Relaxed crystal structures

HgZnSe2 (I-42d), relaxed in r2SCAN+rVV10:
{"group": "I-42d", "cell": {"a": 5.914, "c": 11.63}, "sites": [["Zn", "4a", 0, 0, 0], ["Hg", "4b", 0, 0, 0.5], ["Se", "8d", 0.2185, 0.25, 0.125]]}

Hg3Zn5Se8 (P-4), relaxed in r2SCAN+rVV10:
{"group": "P-4", "cell": {"a": 5.836, "c": 11.583}, "sites": [["Zn", "1a", 0, 0, 0], ["Zn", "1b", 0, 0, 0.5], ["Hg", "1c", 0.5, 0.5, 0], ["Zn", "1d", 0.5, 0.5, 0.5], ["Zn", "2g", 0, 0.5, 0.2564], ["Hg", "2g", 0, 0.5, 0.7449], ["Se", "4h", 0.219, 0.2513, 0.1278], ["Se", "4h", 0.7337, 0.7643, 0.6154]]}

HgZn2Se3 (Imm2), relaxed in r2SCAN+rVV10:
{"group": "Imm2", "cell": {"a": 4.076, "b": 12.29, "c": 5.837}, "sites": [["Hg", "2a", 0, 0, 0], ["Zn", "4d", 0, 0.3307, 0.9923], ["Se", "2b", 0, 0.5, 0.2087], ["Se", "4d", 0, 0.1773, 0.2588]]}

Hg2Zn3Se5 (C2), relaxed in r2SCAN+rVV10:
{"group": "I2", "cell": {"a": 9.24, "b": 5.847, "c": 9.175, "beta": 90.54}, "sites": [["Zn", "2a", 0, 0, 0], ["Zn", "4c", 0.1053, 0.4976, 0.2964], ["Hg", "4c", 0.6986, 0.502, 0.094], ["Se", "4c", 0.9174, 0.2493, 0.1954], ["Se", "4c", 0.8083, 0.7671, 0.8881], ["Se", "2b", 0, 0.7078, 0.5]]}

Zn6As2Se3 (I-4m2), relaxed in r2SCAN+rVV10:
{"group": "I-4m2", "cell": {"a": 4.033, "c": 28.648}, "sites": [["Zn", "2a", 0, 0, 0], ["Zn", "2b", 0, 0, 0.5], ["Zn", "4e", 0, 0, 0.1045], ["Zn", "4e", 0, 0, 0.2986], ["As", "4f", 0, 0.5, 0.0531], ["Se", "4f", 0, 0.5, 0.8472], ["Se", "2c", 0, 0.5, 0.25]]}

HgZn2Se3 (I-4m2), relaxed in r2SCAN+rVV10:
{"group": "I-4m2", "cell": {"a": 4.08, "c": 17.623}, "sites": [["Hg", "2a", 0, 0, 0], ["Zn", "4e", 0, 0, 0.3279], ["Se", "4f", 0, 0.5, 0.0954], ["Se", "2d", 0, 0.5, 0.75]]}

Ag2Zn2Se3 (I-4m2), relaxed in r2SCAN+rVV10:
{"group": "I-4m2", "cell": {"a": 4.087, "c": 18.389}, "sites": [["Ag", "2a", 0, 0, 0], ["Ag", "2b", 0, 0, 0.5], ["Zn", "4e", 0, 0, 0.1762], ["Se", "4f", 0, 0.5, 0.1006], ["Se", "2d", 0, 0.5, 0.75]]}

Hg2Zn3Se5 (P21), relaxed in r2SCAN+rVV10:
{"group": "P2_1", "cell": {"a": 7.097, "b": 6.774, "c": 10.914, "beta": 109.02}, "sites": [["Hg", "2a", 0.929, 0.0039, 0.6958], ["Hg", "2a", 0.5356, 0, 0.8972], ["Zn", "2a", 0.1324, -0.002, 0.1055], ["Zn", "2a", 0.7307, -0.0022, 0.3054], ["Zn", "2a", 0.3338, -0.004, 0.4941], ["Se", "2a", 0.9399, 0.3946, 0.6992], ["Se", "2a", 0.536, 0.3914, 0.8877], ["Se", "2a", 0.1089, 0.357, 0.0875], ["Se", "2a", 0.728, 0.3584, 0.3165], ["Se", "2a", 0.3503, 0.3581, 0.5112]]}

Hg2Zn3Se5 (Imm2), relaxed in r2SCAN+rVV10:
{"group": "Imm2", "cell": {"a": 4.096, "b": 20.583, "c": 5.882}, "sites": [["Zn", "2a", 0, 0, 0], ["Zn", "4d", 0, 0.2009, 1.0057], ["Hg", "4d", 0, 0.3955, 0.0084], ["Se", "4d", 0, 0.1, 0.2224], ["Se", "4d", 0, 0.2918, 0.2749], ["Se", "2b", 0, 0.5, 0.2719]]}
